Relaxed structures from a DFT study of a Si dangling bond (backed by three Si) near the interface of Si2N2O on Si(001)

They can include metastable forms and reference structures, such as a clean host or a free molecule. Learned potentials proposed many of the starting structures, and made any amorphous part.

A reaction's end (H9N50O25Si161, charge -1), relaxed in r2SCAN:
245
Lattice="11.5491 0 0 0 11.5491 0 -0.0578 0.2343 28.0609" pbc="T T T"
O 7.333 7.475 0.095
N 11.309 0.255 0.162
N 3.501 3.32 0.332
Si 9.486 3.92 0.719
Si 1.199 8.103 0.709
Si 6.534 11.494 0.679
Si 1.36 0.38 0.89
Si 5.095 3.686 0.928
Si 5.877 7.629 0.879
Si 9.684 0.123 0.987
Si 10.396 7.852 0.971
Si 2.089 4 1.118
H 1.906 7.118 1.816
Si 1.892 9.908 2.038
Si 5.813 1.806 2.109
Si 9.634 5.873 2.065
Si 5.956 9.65 2.091
Si 9.518 2.083 2.25
Si 5.601 5.692 2.183
Si 9.735 9.705 2.26
Si 1.663 2.102 2.417
Si 1.997 5.715 2.601
Si 7.656 5.814 3.439
Si 3.903 9.734 3.366
Si 3.807 1.912 3.487
Si 7.621 1.993 3.591
Si 11.444 5.779 3.632
Si 7.77 9.625 3.577
Si 0.085 9.748 3.607
Si 11.349 2.045 3.734
Si 3.935 5.873 3.794
Si 3.868 3.826 4.936
Si 7.681 3.937 4.905
Si 7.684 7.699 4.917
Si 0.001 7.78 4.93
Si 3.883 7.893 4.938
Si 3.829 11.574 4.879
Si 7.694 11.588 4.916
Si 11.514 0.076 5.012
Si 11.471 3.934 5.064
Si 1.929 0.062 6.296
Si 5.757 0.052 6.26
Si 1.931 3.889 6.286
Si 5.781 3.906 6.296
Si 1.938 7.778 6.285
Si 5.784 7.793 6.321
Si 9.611 7.75 6.297
Si 9.58 11.592 6.335
Si 9.542 3.926 6.356
Si 5.78 1.982 7.638
Si 1.947 5.823 7.622
Si 1.927 1.987 7.659
Si 9.591 1.982 7.679
Si 5.751 5.832 7.651
Si 9.595 5.84 7.69
Si 1.911 9.695 7.659
Si 5.769 9.718 7.669
Si 9.584 9.672 7.68
Si -0.011 1.991 9.008
Si 3.855 2.018 9.004
Si 7.673 1.984 9.036
Si 0.015 5.8 8.991
Si 3.831 5.81 9.022
Si 7.662 5.825 9.035
Si -0.012 9.686 9.021
Si 3.839 9.71 9.028
Si 7.668 9.715 9.057
Si 0.011 7.723 10.331
Si 3.834 7.75 10.338
Si 3.845 0.119 10.375
Si 7.676 0.102 10.427
Si 0.003 3.896 10.403
Si 3.825 3.899 10.426
Si 7.675 3.893 10.42
Si 7.653 7.758 10.365
Si -0.007 11.633 10.374
Si 9.621 7.725 11.644
Si 1.923 0.16 11.729
Si 5.729 7.717 11.712
Si 1.925 7.756 11.698
Si 9.628 11.645 11.74
Si 5.738 0.123 11.778
Si 1.902 3.896 11.817
Si 5.745 3.874 11.794
Si 9.622 3.885 11.768
Si 9.634 9.648 12.958
Si 1.914 9.739 12.959
Si 5.702 9.67 12.989
Si 5.757 5.808 13.119
Si 1.93 5.868 13.117
Si 9.584 5.853 13.062
Si 9.668 1.978 13.185
Si 1.896 1.995 13.265
Si 5.731 2.006 13.258
Si 7.673 9.539 14.212
Si 3.781 9.695 14.344
Si 0.009 9.821 14.286
Si 11.502 5.987 14.394
Si 7.742 1.937 14.535
Si 3.858 5.8 14.513
Si 7.686 5.772 14.476
Si -0.025 2.038 14.7
Si 3.798 1.988 14.711
Si 7.664 11.367 15.596
Si 7.603 7.745 15.737
Si 3.785 7.802 15.723
Si -0.014 7.992 15.67
Si 7.83 3.886 15.91
Si 0.008 4.185 15.854
Si 3.804 11.447 15.91
Si 11.443 11.492 15.943
Si 3.81 4.005 16.088
Si 9.562 8.22 16.907
Si 5.85 10.691 16.893
Si 1.861 7.869 17.079
Si 5.655 8.18 17.064
Si 5.898 3.674 17.221
Si 1.832 11.111 17.25
Si 9.37 11.118 17.165
Si 9.745 4.418 17.326
Si 1.805 4.649 17.325
O 9.29 1.01 18.001
N 1.693 6.308 18.034
N 1.913 9.451 17.98
N 9.105 9.59 18.057
N 6.084 2.198 18.265
H 10.087 3.357 18.299
O 5.32 7.275 18.441
O 1.499 3.519 18.502
Si 9.769 6.582 18.462
N 1.934 0.669 18.6
N 6.305 4.698 18.627
Si 6.157 0.499 18.717
N 8.26 7.153 19.098
Si 1.729 2.212 19.417
Si 5.503 5.983 19.425
Si 8.849 1.464 19.48
Si 6.639 3.269 19.504
Si 8.299 8.85 19.475
N 11.02 7.053 19.646
N 4.858 11.218 19.603
Si 3.317 0.351 19.704
Si 1.114 6.562 19.679
Si 1.656 9.462 19.679
N 7.499 0.482 19.872
H 7.921 6.674 19.927
O 6.816 9.388 19.935
N 3.372 2.057 19.969
N 8.239 3.021 19.967
N 4.107 5.146 20.005
O 0.078 9.666 20.025
N 2.104 7.918 20.341
O 10.122 1.174 20.444
N 2.518 10.638 20.601
Si 4.116 3.42 20.664
Si 10.845 8.411 20.715
Si 5.51 10.015 20.743
O 5.709 3.128 20.847
N 1.334 5.322 20.786
O 6.27 6.476 20.837
N 0.805 2.494 20.938
N 9.226 8.794 20.944
Si 2.993 5.481 21.247
N 4.724 8.595 21.432
Si 7.49 0.343 21.586
Si 10.843 2.074 21.587
Si 8.429 3.272 21.68
O 10.041 3.502 21.785
Si 1.334 3.91 21.782
Si 3.072 8.136 21.806
N 3.051 3.884 21.877
N 6.024 11.139 21.985
H 7.69 4.446 22.123
Si 5.904 7.458 22.107
O -0.024 8.211 22.183
Si 2.416 10.789 22.271
N 8.711 10.986 22.334
N 8.032 1.778 22.487
N 3.042 6.59 22.524
Si 8.679 9.303 22.479
O 3.606 0.19 22.718
N 7.163 8.484 22.749
O 1.067 11.426 22.84
N 2.591 9.271 22.982
Si 5.129 0.33 23.213
N 10.745 1.429 23.21
Si 9.13 0.724 23.407
N 5.162 2.043 23.372
H 6.042 2.539 23.415
N 0.799 4.274 23.435
N 5.369 6.396 23.467
H 6.784 8.817 23.637
Si 11.09 8.088 23.738
Si 0.802 1.089 23.887
O 7.933 6.065 23.856
N 10.522 6.511 23.929
N 9.726 9.136 23.914
N 2.19 2.128 23.952
Si 3.765 5.98 23.996
Si 3.867 2.61 24.291
N 3.488 4.319 24.438
Si 11.308 5.116 24.421
Si 6.515 5.974 24.611
Si 2.195 9.377 24.634
Si 1.882 3.68 24.66
Si 9.197 5.951 24.812
N 0.874 8.237 24.832
N 5.402 11.362 24.809
N 8.51 11.574 24.9
N 9.864 4.364 25.006
H 1.79 10.713 24.953
H 5.235 10.412 25.111
O 6.534 4.476 25.225
Si 9.193 10.044 25.28
O 0.554 0.719 25.448
N 3.195 6.785 25.423
O 3.465 9.302 25.719
O 6.419 7.123 25.769
N 0.647 5.563 25.878
Si 1.496 7.005 25.861
N 4.113 2.073 25.954
Si 5.408 0.977 26.068
N 6.85 1.963 26.131
O 8.058 9.199 26.099
O 8.899 6.691 26.229
N 9.781 1.751 26.303
N 1.618 3.26 26.325
O 10.403 10.498 26.28
Si 8.245 0.992 26.363
Si 9.752 3.445 26.438
Si 10.963 0.491 26.541
Si 6.865 3.627 26.598
Si 7.685 7.712 26.603
Si 3.545 7.96 26.647
Si 2.928 2.436 27.127
Si 0.784 4.441 27.253
N 8.362 3.893 27.354
N 1.957 7.733 27.37
O 5.441 11.664 27.456
O 5.771 4.231 27.58
H 9.876 8.214 27.64
N 10.779 3.991 27.687
O 4.695 8.023 27.74
O 2.377 1.023 27.763
N 8.133 0.3 27.992

A reaction's end (H9N50O25Si161, charge -1), relaxed in r2SCAN:
245
Lattice="11.5491 0 0 0 11.5491 0 -0.0578 0.2343 28.0609" pbc="T T T"
O 7.297 7.463 0.113
N 11.344 0.215 0.19
N 3.518 3.289 0.398
Si 9.498 3.959 0.73
Si 6.547 11.472 0.681
Si 1.4 0.286 0.924
Si 5.845 7.619 0.886
Si 1.277 7.738 0.923
Si 10.379 7.834 0.86
Si 9.71 0.085 1.013
Si 5.112 3.683 0.95
Si 2.094 4.001 1.166
Si 5.831 1.795 2.124
Si 9.633 5.934 2.075
Si 5.955 9.635 2.112
Si 1.887 9.762 2.052
Si 9.551 2.076 2.241
Si 5.581 5.697 2.213
Si 9.759 9.637 2.246
Si 1.676 2.059 2.426
Si 1.915 5.97 2.372
Si 7.66 5.807 3.446
Si 3.888 9.745 3.386
Si 3.815 1.903 3.498
Si 7.652 1.984 3.592
Si 11.462 5.755 3.593
Si 7.796 9.613 3.57
Si 0.077 9.727 3.615
Si 3.814 5.907 3.704
Si 11.366 2.028 3.757
Si 3.839 3.865 4.886
Si 7.679 3.932 4.899
Si 7.684 7.696 4.914
Si 11.532 7.744 4.91
Si 3.866 7.881 4.922
Si 3.833 11.58 4.897
Si 7.708 11.574 4.912
Si 11.523 0.055 5.018
Si 11.49 3.936 5.057
Si 1.931 0.064 6.308
Si 5.767 0.056 6.26
Si 1.934 3.877 6.286
Si 5.753 3.924 6.257
Si 9.551 3.922 6.34
Si 9.608 7.736 6.298
Si 1.919 7.774 6.273
Si 5.772 7.792 6.303
Si 9.588 11.583 6.339
Si 5.77 1.999 7.619
Si 1.944 5.816 7.616
Si 5.741 5.831 7.642
Si 1.934 1.984 7.667
Si 9.586 1.983 7.671
Si 9.591 5.828 7.693
Si 1.904 9.686 7.66
Si 5.769 9.715 7.666
Si 9.582 9.663 7.687
Si -0.013 1.99 9.002
Si 3.858 2.014 9.006
Si 7.665 1.995 9.023
Si 0.016 5.791 8.986
Si 3.828 5.809 9.019
Si 7.656 5.822 9.033
Si -0.014 9.681 9.025
Si 3.836 9.706 9.024
Si 7.664 9.711 9.058
Si 0.011 7.712 10.327
Si 3.834 7.746 10.337
Si 3.845 0.116 10.374
Si 7.667 0.107 10.415
Si 0.001 3.89 10.404
Si 3.826 3.897 10.425
Si 7.668 3.892 10.421
Si 7.651 7.754 10.363
Si -0.012 11.633 10.37
Si 9.62 7.72 11.641
Si 1.919 0.155 11.729
Si 5.729 7.716 11.715
Si 1.925 7.751 11.699
Si 9.621 11.646 11.735
Si 5.735 0.117 11.781
Si 1.901 3.891 11.822
Si 5.742 3.874 11.801
Si 9.619 3.885 11.77
Si 9.632 9.646 12.955
Si 1.912 9.734 12.961
Si 5.705 9.667 12.995
Si 5.755 5.808 13.125
Si 1.929 5.865 13.122
Si 9.581 5.853 13.064
Si 9.663 1.973 13.185
Si 1.896 1.989 13.269
Si 5.728 2.002 13.263
Si 7.676 9.535 14.215
Si 3.781 9.691 14.345
Si 0.006 9.818 14.287
Si 11.498 5.987 14.395
Si 7.741 1.931 14.536
Si 3.858 5.796 14.518
Si 7.686 5.77 14.479
Si -0.026 2.034 14.699
Si 3.796 1.979 14.716
Si 7.666 11.36 15.604
Si 7.606 7.742 15.743
Si 3.783 7.799 15.729
Si -0.015 7.992 15.676
Si 7.828 3.881 15.913
Si 0.006 4.186 15.854
Si 3.804 11.434 15.916
Si 11.444 11.487 15.948
Si 3.814 3.999 16.094
Si 9.563 8.215 16.919
Si 5.853 10.686 16.906
Si 1.86 7.863 17.091
Si 5.657 8.17 17.072
Si 5.903 3.666 17.235
Si 9.372 11.113 17.178
Si 9.744 4.412 17.33
Si 1.805 4.642 17.33
Si 1.833 11.098 17.262
O 9.295 1 18.014
N 1.695 6.301 18.033
N 1.908 9.442 17.989
N 9.106 9.583 18.063
N 6.092 2.188 18.265
H 10.087 3.343 18.291
O 5.326 7.26 18.44
O 1.494 3.496 18.482
Si 9.774 6.575 18.473
N 1.937 0.654 18.602
N 6.317 4.689 18.632
Si 6.159 0.49 18.736
N 8.265 7.149 19.101
Si 1.73 2.199 19.415
Si 5.51 5.972 19.437
Si 8.856 1.449 19.499
Si 6.65 3.256 19.51
Si 8.3 8.845 19.491
N 4.858 11.206 19.609
Si 3.317 0.34 19.718
Si 1.125 6.547 19.692
N 11.026 7.035 19.65
Si 1.655 9.453 19.696
N 7.501 0.471 19.885
H 7.919 6.669 19.928
O 6.817 9.384 19.942
N 3.378 2.051 19.956
N 8.248 3.009 19.972
N 4.119 5.131 20.009
O 0.075 9.647 20.036
N 2.107 7.91 20.346
O 10.126 1.156 20.46
N 2.513 10.633 20.615
Si 4.127 3.404 20.671
Si 10.844 8.391 20.727
O 5.719 3.106 20.847
N 1.356 5.293 20.772
O 6.278 6.473 20.841
Si 5.511 10.01 20.763
N 0.81 2.471 20.922
N 9.227 8.785 20.954
Si 3.006 5.462 21.259
N 4.729 8.585 21.436
Si 7.49 0.334 21.607
Si 10.853 2.061 21.602
Si 8.432 3.257 21.692
O 10.043 3.489 21.784
Si 1.355 3.872 21.78
Si 3.076 8.129 21.819
N 3.071 3.865 21.886
N 6.016 11.146 21.996
H 7.695 4.435 22.128
Si 5.906 7.448 22.121
O -0.032 8.165 22.189
Si 2.415 10.79 22.294
N 8.709 10.975 22.352
N 8.034 1.767 22.5
N 3.049 6.58 22.524
Si 8.685 9.291 22.499
O 3.602 0.208 22.713
N 7.165 8.478 22.756
O 1.077 11.451 22.856
N 2.603 9.269 22.994
Si 5.119 0.351 23.224
N 10.746 1.426 23.228
Si 9.138 0.714 23.425
N 5.131 2.061 23.403
N 0.779 4.215 23.375
H 6.004 2.566 23.476
N 5.372 6.391 23.474
H 6.795 8.795 23.654
Si 11.096 8.059 23.754
Si 0.816 1.112 23.916
O 7.933 6.06 23.869
N 9.736 9.12 23.926
N 2.161 2.178 24
Si 3.763 5.986 24.016
N 10.518 6.487 23.975
Si 3.817 2.625 24.327
Si 11.279 5.04 24.339
N 3.477 4.337 24.477
Si 6.514 5.985 24.63
Si 2.187 9.336 24.654
Si 1.842 3.787 24.772
Si 9.186 5.925 24.843
N 0.895 8.175 24.809
N 5.407 11.362 24.809
H 1.726 10.661 24.938
N 8.531 11.565 24.925
N 9.85 4.332 25.008
H 5.263 10.406 25.107
O 6.541 4.487 25.253
Si 9.216 10.029 25.304
N 3.188 6.805 25.415
O 0.564 0.698 25.465
N 0.876 5.302 25.683
O 6.413 7.152 25.769
O 3.409 9.306 25.788
Si 1.457 6.931 25.88
N 4.129 2.063 25.986
Si 5.425 0.974 26.071
N 6.872 1.958 26.145
O 8.09 9.18 26.126
O 8.846 6.632 26.261
O 10.424 10.482 26.298
Si 8.265 0.983 26.39
N 9.806 1.738 26.355
N 1.64 3.127 26.409
Si 9.758 3.434 26.457
H 11.2 6.991 26.525
Si 10.989 0.469 26.569
Si 6.875 3.624 26.615
Si 7.683 7.705 26.632
Si 3.495 7.933 26.68
H 10.881 7.427 27.116
Si 2.961 2.366 27.193
Si 0.829 4.349 27.273
N 8.37 3.881 27.377
N 1.943 7.61 27.409
O 5.467 11.648 27.455
O 5.784 4.227 27.604
N 10.783 4.055 27.674
O 2.465 0.935 27.845
O 4.661 8.012 27.765
N 8.148 0.284 28.019

A reaction's end (H9N50O25Si161, charge -1), relaxed in r2SCAN:
245
Lattice="11.5491 0 0 0 11.5491 0 -0.0578 0.2343 28.0609" pbc="T T T"
N 11.448 0.227 0.13
O 7.35 7.492 0.103
N 3.51 3.373 0.368
Si 9.498 3.811 0.734
Si 6.415 11.551 0.683
Si 9.682 11.359 0.792
Si 1.444 0.344 0.871
Si 5.883 7.651 0.859
Si 1.352 7.757 0.928
Si 5.103 3.71 0.957
Si 10.468 7.756 1.06
Si 2.071 4.019 1.155
Si 1.905 9.803 2.049
Si 9.53 1.871 2.131
Si 9.632 5.791 2.081
Si 5.94 9.661 2.099
Si 5.762 1.821 2.159
Si 5.591 5.726 2.189
Si 9.762 9.614 2.343
Si 1.675 2.074 2.421
Si 1.922 5.973 2.379
Si 7.652 5.786 3.446
Si 3.892 9.732 3.396
Si 3.783 1.92 3.525
Si 7.66 1.944 3.542
Si 11.474 5.746 3.612
Si 7.763 9.589 3.589
Si 11.319 1.998 3.69
Si 3.829 5.916 3.699
Si 0.114 9.718 3.652
Si 3.828 3.875 4.893
Si 7.676 3.89 4.87
Si -0.005 7.734 4.937
Si 7.668 7.673 4.919
Si 3.863 7.876 4.934
Si 3.82 11.577 4.897
Si 7.69 11.565 4.907
Si 11.514 0.065 5.011
Si 11.469 3.894 5.027
Si 5.755 3.911 6.245
Si 1.919 0.056 6.305
Si 1.913 3.873 6.273
Si 9.539 3.914 6.324
Si 9.599 7.733 6.296
Si 1.925 7.754 6.294
Si 5.765 7.77 6.315
Si 5.754 11.593 6.259
Si 9.575 11.578 6.328
Si 5.758 1.991 7.613
Si 1.933 5.798 7.625
Si 5.735 5.81 7.644
Si 1.921 1.981 7.659
Si 9.576 1.978 7.661
Si 9.583 5.819 7.683
Si 1.894 9.68 7.662
Si 5.761 9.704 7.665
Si 9.573 9.661 7.683
Si 3.846 2.009 8.999
Si 7.655 1.992 9.015
Si 11.524 1.987 8.996
Si 0.002 5.785 8.987
Si 3.821 5.789 9.02
Si 7.65 5.816 9.03
Si 3.828 9.698 9.022
Si 11.524 9.676 9.023
Si 7.656 9.707 9.056
Si -0.001 7.708 10.325
Si 3.823 7.735 10.33
Si 3.835 0.111 10.368
Si 7.658 0.106 10.409
Si -0.011 3.884 10.402
Si 3.816 3.886 10.427
Si 7.66 3.887 10.416
Si 7.642 7.75 10.359
Si -0.022 11.631 10.364
Si 9.609 7.719 11.64
Si 1.91 0.154 11.723
Si 1.915 7.747 11.694
Si 5.717 7.713 11.709
Si 9.611 11.646 11.73
Si 5.725 0.118 11.775
Si 1.889 3.887 11.82
Si 5.734 3.87 11.798
Si 9.608 3.882 11.768
Si 9.622 9.647 12.95
Si 1.903 9.732 12.954
Si 5.692 9.666 12.986
Si 5.744 5.806 13.12
Si 1.919 5.862 13.118
Si 9.571 5.851 13.061
Si 9.653 1.972 13.182
Si 1.887 1.986 13.265
Si 5.719 2.001 13.259
Si 7.664 9.538 14.206
Si 3.77 9.695 14.34
Si -0.003 9.819 14.281
Si 11.489 5.985 14.391
Si 7.731 1.933 14.532
Si 3.848 5.797 14.514
Si 7.674 5.771 14.473
Si 3.787 1.982 14.712
Si 11.514 2.033 14.694
Si 7.655 11.363 15.596
Si 7.593 7.746 15.733
Si 3.773 7.803 15.722
Si -0.024 7.992 15.668
Si 7.818 3.883 15.906
Si 0 4.184 15.851
Si 3.794 11.44 15.913
Si 11.435 11.49 15.942
Si 3.805 4 16.093
Si 9.551 8.218 16.904
Si 5.843 10.696 16.903
Si 1.85 7.868 17.083
Si 5.647 8.18 17.063
Si 5.896 3.673 17.231
Si 9.362 11.119 17.168
Si 9.735 4.414 17.322
Si 1.796 4.645 17.33
Si 1.822 11.11 17.259
O 9.287 1.008 18.003
N 1.686 6.305 18.028
N 1.897 9.449 17.978
N 9.097 9.587 18.048
N 6.089 2.198 18.266
H 10.076 3.348 18.287
O 5.315 7.272 18.431
O 1.483 3.512 18.495
Si 9.762 6.577 18.458
N 1.927 0.669 18.601
N 6.31 4.701 18.625
Si 6.158 0.501 18.734
N 8.252 7.149 19.087
Si 1.722 2.212 19.425
Si 5.498 5.983 19.425
Si 8.854 1.462 19.489
Si 6.647 3.272 19.508
Si 8.292 8.847 19.473
N 11.015 7.041 19.631
N 4.856 11.222 19.611
Si 3.313 0.35 19.712
Si 1.112 6.556 19.684
Si 1.647 9.457 19.683
N 7.504 0.48 19.878
H 7.911 6.672 19.917
O 6.809 9.388 19.924
N 3.371 2.059 19.958
N 8.245 3.02 19.973
N 4.101 5.144 19.988
O 0.068 9.651 20.029
N 2.103 7.915 20.334
O 10.132 1.174 20.441
N 2.506 10.636 20.598
Si 4.116 3.42 20.659
Si 10.837 8.392 20.715
O 5.709 3.133 20.84
N 1.335 5.317 20.787
O 6.256 6.484 20.835
Si 5.513 10.02 20.756
N 0.808 2.493 20.943
N 9.22 8.787 20.931
Si 2.997 5.483 21.242
N 4.717 8.605 21.434
Si 7.505 0.338 21.599
Si 10.847 2.066 21.6
Si 8.436 3.266 21.693
O 10.047 3.498 21.787
Si 1.342 3.905 21.797
Si 3.065 8.143 21.81
N 3.059 3.889 21.869
N 6.037 11.139 21.992
H 7.693 4.44 22.13
Si 5.897 7.465 22.114
O -0.027 8.147 22.168
Si 2.414 10.792 22.274
N 8.728 10.98 22.335
N 8.044 1.771 22.496
N 3.057 6.595 22.513
Si 8.68 9.293 22.473
O 3.62 0.191 22.678
N 7.159 8.488 22.736
O 1.083 11.458 22.842
N 2.568 9.274 22.987
Si 5.128 0.335 23.214
N 10.754 1.427 23.221
Si 9.139 0.712 23.432
N 5.179 2.049 23.355
H 6.072 2.517 23.432
N 0.812 4.267 23.443
N 5.378 6.424 23.482
H 6.791 8.818 23.631
Si 11.081 8.031 23.729
Si 0.836 1.126 23.891
N 2.23 2.159 23.923
O 7.939 6.049 23.868
N 10.511 6.461 23.935
N 9.723 9.085 23.874
Si 3.773 6.001 23.998
Si 3.894 2.641 24.277
N 3.508 4.345 24.422
Si 11.307 5.078 24.439
Si 6.525 6.013 24.634
Si 2.14 9.361 24.643
Si 1.911 3.696 24.673
Si 9.196 5.901 24.835
N 0.862 8.18 24.824
N 5.361 11.364 24.814
N 8.504 11.533 24.913
N 9.868 4.31 25.019
H 1.678 10.681 24.951
H 5.124 10.429 25.121
Si 9.287 10.035 25.246
O 6.521 4.524 25.272
N 3.196 6.797 25.418
O 0.643 0.872 25.471
O 3.404 9.316 25.738
O 6.474 7.205 25.751
N 4.137 2.133 25.943
N 0.645 5.53 25.889
Si 1.494 6.975 25.884
O 10.659 10.503 25.977
Si 5.39 0.996 26.06
N 6.845 1.962 26.072
O 8.231 9.189 26.164
N 9.779 1.674 26.338
N 1.671 3.276 26.34
O 8.912 6.636 26.258
Si 8.21 0.957 26.393
Si 9.759 3.374 26.449
Si 11.05 0.472 26.525
Si 6.872 3.609 26.6
Si 7.752 7.723 26.621
Si 3.522 7.965 26.657
Si 2.977 2.469 27.147
Si 0.787 4.409 27.271
N 8.372 3.838 27.359
N 1.966 7.675 27.398
O 5.318 11.719 27.466
O 5.806 4.2 27.621
N 10.791 3.927 27.693
O 4.704 8.037 27.722
H 10.008 8.18 27.712
O 2.506 1.042 27.806
H 9.664 10.469 27.88
N 7.947 0.403 28.04

A reaction's end (H9N50O25Si161, charge -1), relaxed in r2SCAN:
245
Lattice="11.5491 0 0 0 11.5491 0 -0.0578 0.2343 28.0609" pbc="T T T"
O 7.269 7.228 0.055
N 11.332 0.256 0.176
N 3.5 3.332 0.365
H 8.444 9.142 0.45
H 7.781 9.489 0.511
Si 9.488 3.959 0.724
Si 6.538 11.532 0.693
Si 10.415 7.82 0.756
Si 1.389 0.325 0.903
Si 5.096 3.706 0.933
Si 5.867 7.577 0.856
Si 1.284 7.761 0.891
Si 9.711 0.112 1.021
Si 2.075 4.029 1.15
Si 9.637 5.957 2.042
Si 1.905 9.788 2.023
Si 5.814 1.829 2.128
Si 5.994 9.63 2.079
Si 5.564 5.7 2.219
Si 9.821 9.62 2.221
Si 9.543 2.093 2.254
Si 1.671 2.087 2.414
Si 1.912 5.998 2.355
Si 7.666 5.821 3.428
Si 3.914 9.748 3.355
Si 3.803 1.919 3.495
Si 7.837 9.62 3.546
Si 7.642 1.998 3.595
Si 11.458 5.78 3.572
Si 0.113 9.749 3.607
Si 3.8 5.917 3.703
Si 11.367 2.052 3.755
Si 3.832 3.877 4.885
Si 7.679 3.952 4.891
Si 7.689 7.711 4.899
Si -0.008 7.764 4.898
Si 3.867 7.896 4.91
Si 3.839 11.582 4.877
Si 7.711 11.576 4.897
Si 11.53 0.074 5.01
Si 11.492 3.964 5.046
Si 5.77 0.062 6.246
Si 5.753 3.938 6.249
Si 1.94 0.073 6.297
Si 1.931 3.891 6.284
Si 9.553 3.938 6.33
Si 1.923 7.785 6.266
Si 5.775 7.803 6.288
Si 9.613 7.75 6.284
Si 9.591 11.596 6.326
Si 5.772 2.008 7.606
Si 1.947 5.83 7.612
Si 5.741 5.845 7.633
Si 1.936 1.994 7.658
Si 9.588 1.996 7.659
Si 9.593 5.843 7.682
Si 1.904 9.697 7.652
Si 5.768 9.724 7.655
Si 9.583 9.675 7.676
Si -0.013 1.999 8.993
Si 3.86 2.023 8.996
Si 7.666 2.004 9.012
Si 0.016 5.802 8.979
Si 3.83 5.82 9.013
Si 7.657 5.834 9.023
Si -0.015 9.691 9.016
Si 3.836 9.715 9.015
Si 7.664 9.72 9.048
Si 0.01 7.723 10.32
Si 3.832 7.756 10.331
Si -0.014 0.093 10.361
Si 3.845 0.125 10.365
Si 7.666 0.116 10.405
Si 0.001 3.899 10.394
Si 3.827 3.906 10.417
Si 7.668 3.902 10.41
Si 7.649 7.764 10.355
Si 9.618 7.728 11.635
Si 9.619 0.104 11.726
Si 1.918 0.164 11.72
Si 5.727 7.725 11.709
Si 1.922 7.76 11.692
Si 5.734 0.125 11.773
Si 1.9 3.899 11.812
Si 5.742 3.882 11.793
Si 9.618 3.893 11.761
Si 9.629 9.654 12.948
Si 1.909 9.743 12.953
Si 5.702 9.675 12.989
Si 5.753 5.815 13.118
Si 1.926 5.872 13.114
Si 9.579 5.859 13.057
Si 9.661 1.98 13.177
Si 1.894 1.997 13.26
Si 5.726 2.01 13.255
Si 7.673 9.541 14.208
Si 3.776 9.699 14.339
Si 0.004 9.825 14.28
Si 11.496 5.991 14.389
Si 7.739 1.937 14.529
Si 3.855 5.801 14.511
Si 7.683 5.775 14.472
Si -0.029 2.04 14.691
Si 3.793 1.986 14.709
Si 7.662 11.366 15.597
Si 7.603 7.747 15.735
Si 3.777 7.804 15.72
Si -0.02 7.997 15.668
Si 7.824 3.886 15.907
Si 0.002 4.19 15.851
Si 3.8 11.442 15.912
Si 11.439 11.493 15.942
Si 3.808 4.003 16.089
Si 9.559 8.22 16.914
Si 5.848 10.691 16.899
Si 1.854 7.867 17.084
Si 5.651 8.174 17.06
Si 5.898 3.666 17.227
Si 9.367 11.117 17.171
Si 9.739 4.418 17.326
Si 1.797 4.645 17.33
Si 1.827 11.106 17.257
O 9.289 1.005 18.008
N 1.683 6.305 18.032
N 1.905 9.447 17.981
N 9.1 9.589 18.058
N 6.087 2.189 18.263
H 10.08 3.349 18.288
O 5.316 7.261 18.425
O 1.49 3.503 18.49
Si 9.769 6.582 18.47
N 1.928 0.66 18.603
N 6.31 4.69 18.624
Si 6.156 0.491 18.731
N 8.258 7.155 19.095
Si 1.723 2.204 19.421
Si 5.499 5.973 19.421
Si 8.851 1.45 19.493
Si 6.645 3.26 19.506
Si 8.295 8.85 19.486
N 4.854 11.211 19.606
Si 3.312 0.342 19.713
Si 1.11 6.555 19.688
N 11.015 7.047 19.654
Si 1.649 9.456 19.685
N 7.498 0.47 19.881
H 7.909 6.673 19.918
O 6.809 9.382 19.936
N 3.37 2.05 19.96
N 8.243 3.009 19.969
N 4.105 5.133 19.995
O 0.069 9.657 20.02
N 2.097 7.912 20.341
O 10.123 1.157 20.452
N 2.511 10.63 20.606
Si 4.117 3.409 20.664
Si 10.839 8.409 20.728
O 5.71 3.116 20.842
N 1.335 5.304 20.778
O 6.27 6.475 20.82
Si 5.505 10.01 20.755
N 0.803 2.481 20.935
N 9.22 8.793 20.951
Si 2.993 5.468 21.243
N 4.719 8.585 21.428
Si 7.49 0.331 21.602
Si 10.844 2.057 21.601
Si 8.429 3.257 21.688
O 10.041 3.487 21.787
Si 1.338 3.891 21.787
Si 3.066 8.128 21.812
N 3.055 3.873 21.874
N 6.019 11.134 21.993
H 7.684 4.431 22.114
Si 5.9 7.446 22.102
O -0.031 8.218 22.193
Si 2.412 10.779 22.283
N 8.706 10.974 22.352
N 8.032 1.766 22.496
N 3.037 6.579 22.515
Si 8.675 9.29 22.499
O 3.605 11.734 22.711
N 7.16 8.464 22.752
O 1.067 11.433 22.839
N 2.586 9.26 22.99
Si 5.121 0.329 23.223
N 10.743 1.417 23.223
Si 9.127 0.71 23.431
N 5.151 2.043 23.38
N 0.798 4.245 23.422
N 5.368 6.366 23.436
H 6.033 2.533 23.45
H 6.807 8.74 23.67
O 7.938 6.019 23.814
Si 11.083 8.071 23.754
Si 0.806 1.085 23.903
N 10.526 6.487 23.906
N 9.715 9.118 23.935
N 2.186 2.13 23.969
Si 3.764 5.975 23.991
Si 3.856 2.61 24.309
N 3.479 4.32 24.446
Si 11.31 5.091 24.403
Si 6.522 5.961 24.581
Si 2.178 9.355 24.648
Si 1.871 3.692 24.692
Si 9.198 5.92 24.781
N 0.866 8.209 24.843
N 5.393 11.363 24.818
H 1.753 10.691 24.935
N 8.504 11.562 24.925
N 9.87 4.34 24.995
H 5.241 10.411 25.124
O 6.53 4.477 25.227
Si 9.188 10.026 25.314
N 3.204 6.803 25.394
O 0.562 0.703 25.46
O 6.441 7.143 25.695
N 0.701 5.498 25.832
O 3.427 9.31 25.75
Si 1.503 6.976 25.873
N 4.121 2.081 25.973
Si 5.417 0.985 26.073
N 6.857 1.971 26.122
O 8.059 9.164 26.126
O 8.913 6.657 26.194
N 9.798 1.753 26.304
O 10.396 10.502 26.301
Si 8.256 1.009 26.383
N 1.624 3.223 26.352
Si 9.757 3.446 26.445
Si 10.97 0.487 26.558
Si 6.869 3.634 26.6
Si 7.7 7.657 26.596
Si 3.528 7.949 26.656
Si 2.94 2.428 27.159
Si 0.795 4.418 27.264
N 8.364 3.894 27.357
N 1.977 7.648 27.391
O 5.458 11.679 27.466
O 5.777 4.237 27.588
N 10.778 4.013 27.688
O 4.702 8.034 27.722
O 2.421 1.004 27.8
N 8.141 0.397 28.034
